Relaxed structures: Pm-3m RbCaF3(110) on Pnma YScO3(100)

3 cells of RbCaF3(110) on 2 of YScO3(100), with [1-11] along [010]; the film is strained by +2.6% and −0.3% in the plane and −1.0% along its normal. The learned potential PET-MAD placed the film on the substrate, for up to three pairs of terminations. DFT then relaxed up to 6 Å on each side of the interface, with the rest of the substrate held and the rest of the film rigid, and the same atoms of each slab alone.

The interface (18 Ca, 54 F, 84 O, 18 Rb, 28 Sc and 28 Y atoms), relaxed in r2SCAN+rVV10:
230
Lattice="0 7.8883 0 -10.8338 0 0 0 0 51.2" pbc="T T F"
O -7.402 0.138 6.79
O -1.985 0.138 6.79
O -7.402 3.809 6.789
O -1.985 3.809 6.789
O -10.26 1.974 7.237
O -4.843 1.974 7.237
Y -8.038 5.918 7.463
Y -2.621 5.918 7.463
Sc -5.586 0.116 7.647
Sc -0.169 0.116 7.647
Sc -5.587 3.831 7.646
Sc -0.17 3.831 7.646
Y -8.18 1.975 7.801
Y -2.763 1.975 7.801
O -5.923 5.918 7.8
O -0.506 5.918 7.8
O -9.261 4.487 8.745
O -3.844 4.487 8.745
O -9.26 7.346 8.745
O -3.843 7.346 8.745
O -6.433 0.506 9.394
O -1.016 0.506 9.394
O -6.435 3.435 9.393
O -1.018 3.435 9.393
O -8.845 1.973 10.068
O -3.428 1.973 10.068
Y -10.686 5.917 10.061
Y -5.269 5.917 10.061
Sc -8.161 0.02 10.43
Sc -2.744 0.02 10.43
Sc -8.161 3.925 10.431
Sc -2.744 3.925 10.431
O -7.448 5.917 10.678
O -2.031 5.917 10.678
Y -5.531 1.973 10.821
Y -0.114 1.973 10.821
O -9.79 4.484 11.576
O -4.373 4.484 11.576
O -9.788 7.349 11.576
O -4.371 7.349 11.576
O -7.1 0.532 12.187
O -1.683 0.532 12.187
O -7.1 3.413 12.187
O -1.683 3.413 12.187
Y -8.228 5.916 12.925
Y -2.811 5.916 12.925
O -10.132 1.972 12.963
O -4.715 1.972 12.963
Sc -5.417 0 13.289
Sc 0 0 13.289
Sc -5.417 3.944 13.289
Sc 0 3.944 13.289
O -6.119 5.916 13.614
O -0.702 5.916 13.614
Y -8.023 1.972 13.652
Y -2.606 1.972 13.652
O -9.151 4.476 14.39
O -3.734 4.476 14.39
O -9.151 7.357 14.39
O -3.734 7.357 14.39
O -6.442 0.532 15.044
O -1.025 0.532 15.044
O -6.442 3.413 15.044
O -1.025 3.413 15.044
O -8.827 1.972 15.82
O -3.41 1.972 15.82
Y -10.731 5.916 15.782
Y -5.314 5.916 15.782
Sc -8.125 0 16.146
Sc -2.708 0 16.146
Sc -8.125 3.944 16.146
Sc -2.708 3.944 16.146
Y -5.519 1.972 16.51
Y -0.103 1.972 16.51
O -7.423 5.916 16.472
O -2.006 5.916 16.472
O -9.809 4.476 17.248
O -4.392 4.476 17.248
O -9.809 7.357 17.248
O -4.392 7.357 17.248
O -7.1 0.532 17.902
O -1.683 0.532 17.902
O -7.1 3.413 17.902
O -1.683 3.413 17.902
Y -8.228 5.916 18.64
Y -2.811 5.916 18.64
O -10.132 1.972 18.677
O -4.715 1.972 18.677
Sc -5.417 0 19.003
Sc 0 0 19.003
Sc -5.417 3.944 19.003
Sc 0 3.944 19.003
O -6.119 5.916 19.329
O -0.702 5.916 19.329
Y -8.023 1.972 19.367
Y -2.606 1.972 19.367
O -9.151 4.476 20.105
O -3.734 4.476 20.105
O -9.151 7.357 20.105
O -3.734 7.357 20.105
O -6.445 0.547 20.737
O -6.455 3.42 20.723
O -1.038 3.414 20.747
O -1.014 0.511 20.758
O -3.388 1.965 21.538
Y -10.736 5.931 21.498
Y -5.289 5.885 21.463
O -8.804 1.961 21.61
Sc -8.12 3.969 21.841
Sc -8.098 7.863 21.824
Sc -2.695 3.942 21.865
Sc -2.664 7.884 21.894
Y -5.513 2 22.208
Y -0.137 1.985 22.247
O -7.4 5.913 22.173
O -2.001 5.91 22.207
O -4.431 4.411 22.938
O -9.805 4.484 22.93
O -4.332 7.252 22.965
O -9.779 7.377 22.971
O -7.032 3.365 23.512
O -6.994 0.455 23.585
O -1.635 0.608 23.587
O -1.696 3.496 23.636
O -4.706 1.899 24.357
O -10.244 2.014 24.377
Y -2.766 5.796 24.437
Y -8.169 6.007 24.371
Sc -5.212 7.772 24.626
Y -8.166 1.912 24.726
Sc -5.393 3.971 24.68
Sc -10.757 4.06 24.725
Sc -10.807 7.826 24.721
Y -2.654 2.101 25.117
O -6.102 5.905 25.093
O -0.695 5.951 25.073
O -3.692 4.159 25.712
O -9.012 4.392 25.692
O -8.949 7.671 25.704
O -3.579 7.452 25.792
F -6.607 2.546 26.151
F -1.033 0.816 26.3
F -0.951 3.295 26.339
F -3.649 1.864 27.543
Ca -9.427 5.443 27.673
Ca -2.369 7.877 27.779
Rb -5.921 6.604 27.927
Rb -9.772 1.466 27.978
Ca -5.642 2.859 28.025
Rb -2.255 4.322 28.231
F -0.538 6.58 28.222
F -7.378 4.303 28.319
F -8.555 6.886 29.244
F -6.415 1.278 29.321
F -10.281 4.032 29.274
F -3.469 6.805 29.346
F -1.43 1.396 29.468
F -4.71 3.998 29.57
Ca -7.61 0.185 30.911
Ca -0.403 2.819 30.923
F -9.405 1.524 30.959
Rb -7.683 4.199 31.042
Ca -4.024 5.473 31.029
Rb -0.352 6.783 30.982
Rb -3.944 1.485 31.053
F -2.129 4.24 31.092
F -5.915 6.647 31.082
F -6.717 1.515 32.507
F -1.3 1.515 32.507
F -10.328 4.144 32.507
F -4.911 4.144 32.507
F -8.523 6.774 32.507
F -3.106 6.774 32.507
Ca -2.203 0.2 34.06
Rb -9.425 1.515 34.06
F -4.008 1.515 34.06
Ca -5.814 2.83 34.06
F -7.62 4.144 34.06
Rb -2.203 4.144 34.06
Ca -9.425 5.459 34.06
Rb -5.814 6.774 34.06
F -0.397 6.774 34.06
F -6.717 1.515 35.614
F -1.3 1.515 35.614
F -10.328 4.144 35.614
F -4.911 4.144 35.614
F -8.523 6.774 35.614
F -3.106 6.774 35.614
Ca -7.62 0.2 37.167
F -9.425 1.515 37.167
Rb -4.008 1.515 37.167
Ca -0.397 2.83 37.167
Rb -7.62 4.144 37.167
F -2.203 4.144 37.167
Ca -4.008 5.459 37.167
F -5.814 6.774 37.167
Rb -0.397 6.774 37.167
F -6.717 1.515 38.721
F -1.3 1.515 38.721
F -10.328 4.144 38.721
F -4.911 4.144 38.721
F -8.523 6.774 38.721
F -3.106 6.774 38.721
Rb -9.451 1.49 40.21
Rb -2.228 4.12 40.21
Rb -5.84 6.749 40.21
Ca -2.208 0.183 40.298
F -3.984 1.541 40.279
Ca -5.819 2.813 40.298
F -7.596 4.17 40.279
Ca -9.431 5.442 40.298
F -0.373 6.8 40.279
F -6.87 1.283 41.56
F -10.481 3.913 41.56
F -3.259 6.542 41.56
F -1.387 1.367 42.037
F -4.999 3.996 42.037
F -8.61 6.625 42.037
Rb -4.024 1.45 43.303
Rb -7.635 4.079 43.303
Rb -0.413 6.709 43.303
Ca -7.561 0.268 43.354
Ca -0.338 2.898 43.354
Ca -3.949 5.527 43.354
F -9.571 1.3 43.453
F -2.348 3.93 43.453
F -5.96 6.559 43.453
F -6.496 1.822 44.388
F -10.108 4.452 44.388
F -2.885 7.081 44.388

The strained slab of Pm-3m RbCaF3(110) alone (18 Ca, 54 F and 18 Rb atoms), relaxed in r2SCAN+rVV10:
90
Lattice="0 7.8883 0 -10.8338 0 0 0 0 30.72" pbc="T T F"
F -1.085 1.803 6.61
F -4.694 4.436 6.615
F -8.31 7.063 6.609
Ca -2.155 0.258 7.632
F -4.157 1.294 7.553
Rb -9.442 1.446 7.642
Ca -5.762 2.886 7.633
F -7.761 3.93 7.564
Ca -9.375 5.515 7.634
F -0.539 6.562 7.574
Rb -5.833 6.707 7.643
Rb -2.22 4.07 7.655
F -6.811 1.353 8.948
F -10.42 3.98 8.948
F -3.201 6.615 8.951
F -1.475 1.274 9.429
F -5.064 3.883 9.433
F -8.679 6.517 9.431
Ca -7.634 0.166 10.68
F -9.418 1.511 10.696
Ca -0.411 2.797 10.68
F -2.184 4.155 10.703
Ca -4.021 5.425 10.68
F -5.803 6.774 10.7
Rb -4.046 1.466 10.773
Rb -7.653 4.104 10.772
Rb -0.435 6.733 10.769
F -6.724 1.496 12.253
F -1.307 1.496 12.253
F -10.335 4.126 12.253
F -4.918 4.126 12.253
F -8.53 6.755 12.253
F -3.113 6.755 12.253
Ca -2.21 0.182 13.807
Rb -9.433 1.496 13.807
F -4.016 1.496 13.807
Ca -5.821 2.811 13.807
F -7.627 4.126 13.807
Rb -2.21 4.126 13.807
Ca -9.433 5.441 13.807
Rb -5.821 6.755 13.807
F -0.404 6.755 13.807
F -6.724 1.496 15.36
F -1.307 1.496 15.36
F -10.335 4.126 15.36
F -4.918 4.126 15.36
F -8.53 6.755 15.36
F -3.113 6.755 15.36
Ca -7.627 0.182 16.914
F -9.433 1.496 16.914
Rb -4.016 1.496 16.914
Ca -0.404 2.811 16.914
Rb -7.627 4.126 16.914
F -2.21 4.126 16.914
Ca -4.016 5.441 16.914
F -5.821 6.755 16.914
Rb -0.404 6.755 16.914
F -6.724 1.496 18.467
F -1.307 1.496 18.467
F -10.335 4.126 18.467
F -4.918 4.126 18.467
F -8.53 6.755 18.467
F -3.113 6.755 18.467
Ca -2.215 0.165 20.044
Rb -9.458 1.471 19.957
F -3.991 1.522 20.026
Ca -5.827 2.794 20.044
Rb -2.236 4.101 19.957
F -7.603 4.151 20.026
Ca -9.438 5.423 20.044
Rb -5.847 6.73 19.957
F -0.38 6.781 20.026
F -6.877 1.264 21.306
F -10.488 3.894 21.306
F -3.266 6.523 21.306
F -1.395 1.348 21.783
F -5.006 3.977 21.783
F -8.617 6.607 21.783
Rb -4.031 1.431 23.05
Rb -7.643 4.061 23.05
Rb -0.42 6.69 23.05
Ca -7.568 0.249 23.1
Ca -0.345 2.879 23.1
Ca -3.957 5.508 23.1
F -9.578 1.282 23.2
F -2.356 3.911 23.2
F -5.967 6.54 23.2
F -6.503 1.803 24.135
F -10.115 4.433 24.135
F -2.892 7.062 24.135
